Relaxed structures from a DFT study of Cu on In's site in InP (F-43m)

They can include metastable forms and reference structures, such as a clean host or a free molecule. Learned potentials proposed many of the starting structures, and made any amorphous part.

A periodic cell (CuIn127P128, net moment 2 μB), relaxed in HSE06:
256
Lattice="-11.8044 11.8044 11.8044 11.8044 -11.8044 11.8044 11.8044 11.8044 -11.8044" pbc="T T T"
P 13.124 10.436 -10.436
In 11.799 8.892 -8.892
P 7.375 7.375 -7.375
P 13.269 7.4 -7.4
P 10.321 10.323 -7.375
P 7.395 13.269 -7.396
In 5.901 5.901 -5.901
In 11.802 5.915 -5.915
In 8.851 8.851 -5.901
In 5.912 11.802 -5.913
In 11.799 11.799 -5.908
In 8.858 14.749 -5.914
P 7.38 4.427 -4.427
P 13.279 4.434 -4.434
P 4.427 7.379 -4.427
P 10.329 7.378 -4.425
P 7.377 10.329 -4.425
P 4.433 13.28 -4.433
In 5.901 2.954 -2.954
In 11.804 2.956 -2.956
In 2.954 5.899 -2.953
In 8.853 5.902 -2.951
In 14.756 5.903 -2.954
In 5.902 8.853 -2.95
In 11.806 8.854 -2.951
In 2.955 11.804 -2.955
In 8.853 11.806 -2.951
In 5.903 14.757 -2.953
In 17.713 2.948 -2.948
In 2.948 17.714 -2.948
P 7.377 1.476 -1.476
P 13.278 1.478 -1.478
P 19.187 1.469 -1.469
P 4.422 4.421 -1.477
P 10.329 4.427 -1.475
P 16.233 4.424 -1.476
P 1.475 7.375 -1.475
P 7.376 7.376 -1.474
P 13.282 7.376 -1.475
P 4.426 10.329 -1.474
P 10.329 10.329 -1.474
P 1.478 13.279 -1.477
P 7.376 13.282 -1.475
P 4.424 16.234 -1.476
P 1.47 19.189 -1.469
P 1.384 1.376 -1.376
In 5.896 0.001 -0.001
In 11.803 0.001 -0.001
In 17.71 -0.005 0.005
In 2.919 2.917 -0.048
In 8.852 2.95 0
In 14.755 2.951 0.001
In 0.001 5.894 -0.001
In 5.897 5.897 -0.001
In 11.804 5.902 0.001
In 2.95 8.851 0
In 8.852 8.852 0
In 0.001 11.803 -0.001
In 5.902 11.804 0.001
In 2.951 14.756 0.001
In -0.005 17.712 0.005
P 22.235 1.315 1.37
P 7.377 -1.474 1.474
P 13.278 -1.476 1.476
P 19.176 -1.482 1.482
P 4.412 1.478 1.461
P 10.33 1.479 1.48
P 16.23 1.475 1.475
P 1.478 4.409 1.46
P 7.376 4.426 1.478
P 13.28 4.429 1.479
P -1.474 7.375 1.473
P 4.426 7.375 1.478
P 10.328 7.378 1.477
P 1.479 10.329 1.479
P 7.377 10.328 1.477
P -1.475 13.279 1.475
P 4.428 13.28 1.478
P 1.475 16.232 1.475
P -1.483 19.179 1.481
In 5.89 -2.944 2.944
In 2.892 0.001 2.887
In 20.69 -0.002 2.915
In -0.001 2.888 2.885
In 5.892 2.947 2.943
In 17.717 2.945 2.947
In -2.944 5.889 2.944
In 2.946 5.89 2.942
In 0 8.851 2.95
In 2.944 17.719 2.946
In 11.804 -2.953 2.953
In 17.703 -2.954 2.954
In 8.852 0 2.951
In 14.754 0.001 2.951
In 11.803 2.959 2.959
In 8.853 5.904 2.955
In 14.758 5.902 2.954
In 5.903 8.852 2.955
In 11.804 8.854 2.953
In -2.952 11.804 2.952
In 2.959 11.803 2.959
In 8.854 11.804 2.953
In 0.001 14.755 2.95
In 5.902 14.758 2.954
In -2.954 17.705 2.953
P 7.369 -4.422 4.422
P 13.278 -4.43 4.43
P 4.39 -1.464 4.389
P 10.327 -1.477 4.428
P 16.228 -1.475 4.427
P 1.47 1.469 4.419
P 7.373 1.478 4.423
P 13.278 1.478 4.429
P -1.464 4.388 4.389
P 4.426 4.426 4.425
P 10.331 4.441 4.442
P 16.237 4.423 4.423
P -4.422 7.369 4.421
P 1.478 7.372 4.422
P 7.383 7.383 4.436
P 13.282 7.383 4.432
P -1.476 10.327 4.426
P 4.44 10.331 4.441
P 10.331 10.331 4.429
P -4.429 13.279 4.429
P 1.477 13.279 4.428
P 7.382 13.282 4.432
P -1.475 16.229 4.426
P 4.423 16.238 4.423
In 5.901 -5.901 5.901
In 11.806 -5.91 5.91
In 8.85 -2.953 5.901
In 14.754 -2.952 5.903
In 2.944 -2.946 5.89
In 5.881 0.002 5.88
In 11.803 -0.001 5.903
In 2.948 2.948 5.894
In 8.851 2.954 5.903
In 14.757 2.953 5.902
In -5.901 5.902 5.901
In 0.001 5.88 5.879
In 5.903 5.903 5.903
In 11.806 5.925 5.925
In -2.952 8.849 5.9
In 2.953 8.85 5.902
In 8.86 8.86 5.915
In -5.907 11.805 5.908
In -0.001 11.803 5.902
In 5.923 11.806 5.924
In -2.951 14.755 5.902
In 2.952 14.758 5.901
P 7.379 -7.379 7.379
P 13.281 -7.386 7.386
P 4.423 -4.423 7.37
P 10.326 -4.43 7.379
P 1.475 -1.475 7.377
P 7.363 -1.474 7.364
P 13.278 -1.476 7.379
P -1.475 1.475 7.377
P 4.424 1.476 7.374
P 10.326 1.476 7.377
P -4.423 4.423 7.371
P 1.476 4.423 7.374
P 7.381 4.434 7.382
P 13.28 4.43 7.381
P -7.378 7.379 7.379
P -1.473 7.363 7.363
P 4.433 7.381 7.381
P 10.34 7.416 7.416
P -4.428 10.326 7.378
P 1.475 10.326 7.376
P 7.413 10.34 7.415
P -7.382 13.281 7.383
P -1.475 13.279 7.378
P 4.429 13.281 7.38
In 8.845 -0.001 8.846
In -0.001 8.845 8.845
In 11.853 -8.892 8.891
In 8.862 -5.915 8.859
In 5.902 -2.954 8.85
In 11.804 -2.953 8.855
In 2.951 -0.001 8.853
In -0.001 2.95 8.853
In 5.903 2.953 8.852
In 11.803 2.951 8.854
In -2.954 5.901 8.85
In 2.953 5.902 8.852
In 8.858 5.914 8.86
In -5.912 8.861 8.857
In 5.912 8.858 8.86
In 11.804 8.919 8.916
In -2.952 11.804 8.854
In 2.95 11.803 8.853
In 8.915 11.804 8.915
In -8.885 11.853 8.888
P 10.344 -7.396 10.328
P 7.382 -4.432 10.326
P 4.428 -1.478 10.328
P 10.325 -1.475 10.325
P 1.478 1.477 10.33
P 7.376 1.474 10.327
P -1.478 4.428 10.329
P 4.433 4.433 10.329
P 10.329 4.428 10.329
P -4.431 7.382 10.326
P 1.474 7.376 10.327
P 7.395 7.396 10.339
P -7.392 10.343 10.326
P -1.474 10.325 10.325
P 4.426 10.329 10.329
P 10.431 10.434 10.49
Cu 11.839 -11.763 11.763
In 8.915 -8.915 11.805
In 5.923 -5.924 11.803
In 2.959 -2.959 11.806
In 8.854 -2.953 11.804
In 0.001 0.001 11.806
In 5.902 -0.001 11.805
In -2.959 2.958 11.806
In 2.955 2.955 11.805
In 8.853 2.951 11.803
In -5.923 5.924 11.803
In -0.001 5.901 11.805
In 5.912 5.913 11.806
In -8.913 8.917 11.803
In -2.952 8.854 11.804
In 2.95 8.853 11.803
In 8.886 8.889 11.807
P 7.413 -7.415 13.269
P 4.44 -4.441 13.278
P 1.479 -1.479 13.279
P 7.377 -1.477 13.28
P -1.48 1.479 13.279
P 4.426 1.474 13.28
P -4.441 4.44 13.278
P 1.474 4.426 13.28
P 7.377 4.425 13.279
P -7.414 7.415 13.269
P -1.477 7.377 13.281
P 4.423 7.377 13.28
In 5.903 -2.955 14.757
In 2.95 0 14.758
In 0 2.95 14.758
In 5.902 2.95 14.756
In -2.955 5.903 14.757
In 2.95 5.901 14.756
P 4.426 -1.478 16.234
P 1.476 1.475 16.234
P -1.478 4.425 16.234
P 4.427 4.427 16.23
In 2.946 -2.942 17.719
In 0.001 0.001 17.715
In -2.942 2.946 17.719
In 2.954 2.953 17.709
P 1.478 -1.46 19.2
P -1.461 1.477 19.201

A periodic cell (CuIn127P128, charge -1, net moment 1 μB), relaxed in HSE06:
256
Lattice="-11.8044 11.8044 11.8044 11.8044 -11.8044 11.8044 11.8044 11.8044 -11.8044" pbc="T T T"
In 11.805 8.868 -8.859
In 8.868 11.841 -8.869
P 7.383 7.381 -7.383
P 13.277 7.383 -7.384
P 10.328 10.346 -7.387
P 7.376 13.286 -7.376
In 5.905 5.903 -5.905
In 8.857 8.864 -5.91
In 5.903 11.806 -5.904
In 5.899 17.707 -5.899
P 4.431 7.373 -4.431
P 10.33 7.381 -4.434
P 16.225 7.381 -4.432
P 7.377 10.328 -4.427
P 4.419 13.267 -4.419
P 7.371 16.228 -4.421
P 4.421 19.185 -4.421
In 17.711 2.954 -2.952
In 8.854 5.904 -2.956
In 14.754 5.9 -2.956
In 5.897 8.85 -2.952
In 11.805 8.86 -2.96
In 8.852 11.805 -2.952
In 5.899 2.959 -2.947
In 2.935 5.927 -2.935
In 2.946 11.776 -2.946
In 5.896 14.748 -2.949
In 2.946 17.707 -2.947
P 1.468 1.527 -1.468
P 7.379 1.479 -1.476
P 13.278 1.476 -1.476
P 19.209 1.517 -1.464
P 4.429 4.434 -1.482
P 10.331 4.425 -1.481
P 16.227 4.428 -1.477
P 7.38 7.376 -1.477
P 13.277 7.379 -1.481
P 4.399 10.287 -1.464
P 10.329 10.329 -1.476
P 1.471 13.259 -1.471
P 7.365 13.266 -1.471
P 4.42 16.226 -1.473
P 1.473 19.188 -1.473
P 1.39 7.203 -1.391
In 0 0.041 0
In 5.882 0.027 0.004
In 11.804 0 0
In 17.726 0.028 -0.003
In 2.894 3.049 0.031
In 8.853 2.954 0.001
In 14.754 2.954 -0.001
Cu 0 5.902 0
In 5.897 5.902 0
In 11.804 5.902 0
In 2.893 8.755 -0.03
In 8.853 8.85 -0.001
In 14.755 8.85 0.001
In -0.001 11.763 0
In 5.881 11.777 -0.003
In 2.945 14.741 -0.001
In 8.844 14.749 -0.001
In 0 17.707 0
In 5.894 17.707 0
P 1.391 4.601 1.391
P -1.392 7.204 1.391
P 1.471 -1.455 1.472
P 7.365 -1.462 1.472
P 13.281 -1.476 1.475
P 19.191 -1.458 1.476
P -1.468 1.527 1.468
P 4.4 1.517 1.464
P 10.329 1.476 1.477
P 16.229 1.479 1.477
P 7.381 4.428 1.478
P 13.277 4.425 1.481
P 4.429 7.37 1.483
P 10.331 7.379 1.481
P 16.227 7.376 1.478
P 1.467 10.278 1.468
P 7.379 10.325 1.477
P -1.472 13.259 1.472
P 4.417 13.262 1.476
P 1.473 16.225 1.474
P 7.369 16.227 1.474
P -1.474 19.188 1.474
In 5.896 -2.944 2.949
In 17.715 -2.941 2.948
In 2.946 0.028 2.947
In 0.031 3.05 2.894
In 17.709 2.959 2.948
In -2.935 5.928 2.935
In 2.935 5.877 2.935
In -0.031 8.755 2.895
In 5.899 8.845 2.948
In -2.947 11.776 2.947
In 2.935 11.768 2.936
In -0.002 14.741 2.945
In 5.893 14.745 2.948
In -2.947 17.707 2.947
In 2.946 17.706 2.947
In 8.852 0 2.953
In 14.756 0 2.952
In 11.805 2.944 2.961
In 5.897 2.954 2.953
In 8.854 5.9 2.957
In 14.754 5.904 2.957
In 11.802 8.86 2.961
In 8.851 11.804 2.952
P 7.371 -4.423 4.421
P 4.419 -1.463 4.42
P 10.327 -1.479 4.425
P 16.231 -1.476 4.427
P 1.464 1.517 4.4
P 7.377 1.476 4.428
P 13.276 1.461 4.439
P -1.483 4.435 4.429
P 4.431 4.431 4.432
P 10.33 4.423 4.435
P 16.225 4.423 4.433
P -4.432 7.373 4.431
P 1.482 7.37 4.429
P 7.383 7.381 4.433
P 13.278 7.381 4.435
P -1.464 10.287 4.4
P 4.427 10.323 4.428
P 10.332 10.343 4.439
P -4.42 13.267 4.42
P 1.475 13.262 4.418
P 7.377 13.28 4.427
P -1.473 16.226 4.42
P 4.421 16.228 4.422
In 11.804 -5.902 5.907
In 8.856 -2.959 5.905
In 14.756 -2.954 5.907
In 2.949 -2.944 5.897
In 0.003 0.027 5.882
In 5.903 -0.002 5.904
In 11.808 -0.027 5.923
In 8.857 2.941 5.911
In 14.753 2.944 5.908
In -2.948 2.959 5.899
In 2.952 2.954 5.898
In 0 5.902 5.898
In 5.905 5.902 5.906
In 11.804 5.902 5.91
In 2.947 8.845 5.9
In -2.953 8.85 5.898
In 8.855 8.861 5.908
In -5.904 11.806 5.904
In -0.004 11.777 5.882
In 5.9 11.803 5.901
In -2.95 14.748 5.897
In 2.947 14.745 5.894
In -0.001 17.707 5.895
In 5.898 17.706 5.899
P 7.373 -7.373 7.373
P 13.286 -7.37 7.375
P 10.321 -4.434 7.375
P 1.471 -1.461 7.366
P 7.376 -1.482 7.377
P 13.268 -1.517 7.405
P -1.477 1.479 7.379
P 4.427 1.476 7.378
P 10.328 1.458 7.387
P 1.477 4.428 7.381
P 7.383 4.424 7.383
P 13.277 4.421 7.385
P -1.478 7.376 7.381
P 4.432 7.381 7.383
P 10.331 7.383 7.385
P -4.428 10.328 7.378
P 1.476 10.325 7.379
P 7.384 10.342 7.385
P -7.377 13.286 7.377
P -1.472 13.266 7.366
P 4.426 13.28 7.378
P -4.422 16.228 7.372
P 1.473 16.227 7.37
In -0.002 14.749 8.844
In 11.773 -8.755 8.911
In 8.869 -5.927 8.87
In 5.905 -2.959 8.857
In 11.834 -3.049 8.911
In 2.952 0 8.853
In 8.868 -0.037 8.869
In 5.91 2.941 8.857
In 11.805 2.937 8.86
In 0 2.954 8.854
In -2.957 5.904 8.855
In 2.956 5.9 8.855
In 8.857 5.902 8.858
In -5.911 8.863 8.857
In -0.001 8.85 8.854
In 5.908 8.861 8.856
In 11.803 8.868 8.86
In -8.869 11.841 8.869
In -2.953 11.805 8.853
In 2.951 11.804 8.852
In 8.857 11.833 8.858
P 7.375 -4.434 10.322
P 4.425 -1.479 10.328
P 10.336 -1.526 10.337
P 1.476 1.476 10.33
P 7.387 1.458 10.329
P -1.481 4.425 10.332
P 4.434 4.423 10.331
P 10.331 4.421 10.331
P -4.435 7.381 10.331
P 1.481 7.379 10.332
P 7.384 7.383 10.332
P -7.388 10.346 10.329
P -1.477 10.328 10.33
P 4.439 10.343 10.333
P 10.332 10.349 10.333
P 10.413 -7.203 10.413
In 8.91 -8.755 11.774
In 5.906 -5.902 11.805
In 8.909 -3.049 11.836
In -0.001 0 11.805
In 5.922 -0.027 11.808
In 2.96 2.945 11.806
In 8.859 2.937 11.806
In 0 5.902 11.805
In 5.909 5.902 11.805
In -8.86 8.868 11.806
In -2.961 8.86 11.806
In 2.96 8.86 11.803
In 8.859 8.868 11.803
P 7.375 -7.37 13.287
P 1.474 -1.476 13.281
P 7.404 -1.517 13.269
P -1.477 1.476 13.279
P 4.438 1.462 13.276
P 1.48 4.425 13.278
P 7.384 4.421 13.278
P -7.385 7.383 13.278
P -1.481 7.379 13.278
P 4.434 7.381 13.279
In 5.906 -2.954 14.757
In 2.951 0 14.757
In 5.907 2.944 14.754
In -0.001 2.954 14.755
In -2.957 5.9 14.755
In 2.956 5.904 14.755
In 0 8.85 14.755
P 4.426 -1.476 16.232
P 1.476 1.479 16.23
P -1.478 4.428 16.228
P 4.432 4.424 16.226
P 1.477 7.376 16.228
In 2.947 -2.941 17.715
In -0.004 0.027 17.727
In -2.953 2.954 17.711
In 2.947 2.959 17.71
P 1.475 -1.458 19.192
P -1.464 1.517 19.209

A periodic cell (CuIn127P128, charge -2), relaxed in HSE06:
256
Lattice="-11.8044 11.8044 11.8044 11.8044 -11.8044 11.8044 11.8044 11.8044 -11.8044" pbc="T T T"
In 11.813 8.855 -8.856
In 8.853 11.804 -8.853
P 7.376 7.377 -7.377
P 13.285 7.381 -7.376
P 10.33 10.328 -7.378
P 7.375 13.28 -7.378
In 5.902 5.899 -5.897
In 11.809 5.905 -5.902
In 8.854 8.851 -5.901
P 7.376 4.423 -4.421
P 13.279 4.426 -4.425
P 10.327 7.374 -4.423
P 7.376 10.328 -4.427
In 17.706 2.956 -2.954
In 14.76 5.907 -2.956
In 11.809 8.853 -2.954
In 8.853 11.804 -2.951
In 5.896 14.755 -2.954
In 5.918 2.935 -2.928
In 11.805 2.952 -2.936
In 2.956 5.897 -2.946
In 8.859 5.889 -2.938
In 5.902 8.848 -2.948
P 1.481 1.477 -1.472
P 7.381 1.472 -1.451
P 13.264 1.466 -1.46
P 19.18 1.476 -1.476
P 4.43 4.423 -1.472
P 10.319 4.411 -1.46
P 16.229 4.426 -1.475
P 7.376 7.372 -1.472
P 13.279 7.375 -1.475
P 4.423 10.33 -1.479
P 10.329 10.327 -1.476
P 7.377 13.281 -1.476
P 4.427 16.233 -1.475
P 1.477 19.182 -1.475
In 0.008 -0.003 0.002
In 17.698 0.003 0.002
In 2.974 2.935 0.016
In 14.74 2.952 -0.001
In 0.005 5.899 0
In 5.918 5.879 0.016
In 11.805 5.887 -0.001
In 2.954 8.848 0
In 8.856 8.845 0.002
In 5.9 11.803 -0.002
In 2.948 14.755 -0.005
In 5.97 -0.055 0.069
In 11.735 0.054 0.069
In 8.907 2.882 0.069
P 1.484 -1.474 1.477
P 13.255 -1.472 1.479
P 19.18 -1.476 1.475
P -1.474 1.476 1.475
P 4.451 1.472 1.479
P 16.222 1.474 1.477
P 1.481 4.423 1.474
P 7.381 4.402 1.479
P 13.264 4.411 1.485
P -1.476 7.377 1.474
P 4.43 7.372 1.474
P 10.327 7.369 1.477
P 16.227 7.374 1.477
P 1.475 10.328 1.474
P 7.377 10.327 1.475
P -1.476 13.28 1.473
P 4.426 13.281 1.475
P 1.479 16.234 1.477
P -1.474 19.182 1.475
P 7.5 -1.353 1.598
P 10.206 1.353 1.598
In 5.97 -2.883 2.897
In 11.735 2.882 2.897
In 17.698 2.949 2.948
In 14.742 5.889 2.945
In 11.802 8.845 2.948
In 0.001 14.757 2.949
In 5.904 14.764 2.948
In 2.964 17.719 2.945
In 11.735 -2.883 3.005
In 17.698 -2.949 2.954
In 2.981 0 2.951
Cu 8.853 0 2.951
In 14.725 0 2.951
In 0.008 2.949 2.954
In 5.97 2.882 3.005
In -2.951 5.902 2.951
In 2.964 5.889 2.957
In 8.853 5.872 2.951
In 5.904 8.845 2.954
In 0.001 8.851 2.953
In -2.951 11.804 2.951
In 2.951 11.804 2.951
In 8.853 11.804 2.951
In -2.951 17.706 2.951
P 10.206 -1.353 4.304
P 7.5 1.352 4.304
P 7.381 -4.402 4.423
P 13.264 -4.412 4.417
P 4.451 -1.472 4.423
P 16.222 -1.474 4.425
P 1.484 1.474 4.425
P 13.255 1.472 4.423
P -1.474 4.427 4.427
P 4.442 4.411 4.417
P 10.325 4.402 4.423
P 16.225 4.423 4.428
P -4.427 7.377 4.428
P 1.479 7.374 4.425
P 7.379 7.369 4.425
P 13.276 7.372 4.428
P -1.476 10.328 4.429
P 4.426 10.327 4.427
P 10.329 10.327 4.427
P -4.427 13.28 4.429
P 1.475 13.28 4.428
P 7.377 13.282 4.427
P -1.476 16.231 4.428
P 4.43 16.236 4.428
In 8.907 -2.883 5.833
In 11.735 -0.055 5.833
In 5.97 0.054 5.833
In 8.798 2.882 5.833
In 5.918 -5.879 5.886
In 11.805 -5.887 5.903
In 14.74 -2.952 5.903
In 2.974 -2.935 5.886
In 0.008 0.003 5.9
In 17.698 -0.003 5.9
In 14.732 2.935 5.886
In -2.953 2.953 5.904
In 2.966 2.952 5.903
In 0 5.905 5.908
In 5.901 5.887 5.903
In 11.788 5.879 5.886
In 17.701 5.899 5.902
In 8.85 8.845 5.9
In 14.752 8.848 5.902
In -2.954 8.855 5.911
In 2.948 8.853 5.908
In -5.9 11.801 5.911
In -0.003 11.807 5.911
In 5.9 11.806 5.904
In -2.949 14.753 5.911
In 2.954 14.761 5.902
P 7.376 -7.372 7.374
P 13.279 -7.376 7.377
P 4.43 -4.424 7.374
P 10.319 -4.411 7.362
P 16.229 -4.426 7.377
P 1.481 -1.477 7.374
P 7.381 -1.472 7.353
P 13.264 -1.466 7.362
P -1.474 1.476 7.378
P 4.441 1.466 7.362
P 10.325 1.472 7.353
P 16.225 1.477 7.374
P -4.426 4.43 7.381
P 1.477 4.426 7.377
P 7.387 4.411 7.362
P 13.276 4.423 7.374
P -7.378 7.378 7.38
P -1.474 7.381 7.383
P 4.427 7.375 7.377
P 10.33 7.372 7.374
P -4.426 10.33 7.386
P 1.472 10.327 7.383
P 7.377 10.327 7.378
P -7.375 13.281 7.383
P -1.477 13.278 7.386
P 4.423 13.278 7.381
In 8.859 -5.889 8.84
In 11.805 -2.952 8.838
In 5.918 -2.935 8.83
In 2.964 0.006 8.84
In 8.853 0 8.823
In 14.742 -0.006 8.84
In 11.788 2.935 8.83
In 5.901 2.952 8.838
In 8.847 5.889 8.84
In 14.75 5.897 8.848
In 11.804 8.848 8.85
In 11.809 -8.853 8.856
In 0 2.956 8.856
In -2.958 5.915 8.866
In 2.946 5.907 8.858
In -5.903 8.852 8.868
In -0.016 8.869 8.876
In 5.896 8.853 8.856
In -8.84 11.798 8.866
In -2.951 11.804 8.883
In 2.938 11.81 8.866
In 8.853 11.804 8.853
P 10.327 -7.374 10.325
P 7.376 -4.424 10.323
P 13.279 -4.426 10.327
P 4.43 -1.477 10.323
P 10.327 -1.474 10.32
P 1.479 1.474 10.325
P 7.379 1.474 10.32
P 13.276 1.477 10.323
P -1.474 4.432 10.332
P 4.427 4.426 10.327
P 10.33 4.423 10.323
P -4.418 7.393 10.344
P 1.472 7.381 10.332
P 7.379 7.374 10.325
P -7.363 10.338 10.344
P 4.421 10.327 10.332
P 10.33 10.328 10.329
P -1.479 10.332 10.354
In 8.854 -8.852 11.803
In 5.902 -5.899 11.799
In 2.954 -2.951 11.799
In 8.856 -2.949 11.796
In 0.001 0.001 11.803
In 5.904 0.003 11.796
In 11.802 -0.003 11.796
In 8.85 2.949 11.796
In -2.954 2.959 11.807
In 2.948 2.956 11.804
In -5.903 5.917 11.803
In -0.016 5.925 11.82
In 5.896 5.905 11.804
In 11.804 5.899 11.799
In -8.839 8.852 11.803
In 2.928 8.869 11.82
In 8.851 8.851 11.803
In -3.006 8.922 11.873
P 7.376 -7.378 13.279
P 1.475 -1.478 13.279
P 7.377 -1.476 13.278
P -1.476 1.477 13.28
P 4.426 1.476 13.278
P -4.426 4.435 13.281
P 1.472 4.432 13.278
P 7.377 4.427 13.278
P -7.363 7.393 13.289
P -1.479 7.402 13.283
P 4.421 7.381 13.278
In 5.9 -2.953 14.754
In 2.951 0 14.755
In -0.003 2.959 14.758
In 5.9 2.953 14.757
In -2.951 5.932 14.755
In 2.938 5.915 14.762
P 4.426 -1.476 16.233
P 1.475 1.477 16.231
P -1.477 4.435 16.23
P 4.423 4.43 16.229
In 0.001 -0.002 17.708
In -2.949 2.959 17.704
In 2.954 2.951 17.712
P 1.479 -1.474 19.186
P -1.476 1.477 19.182
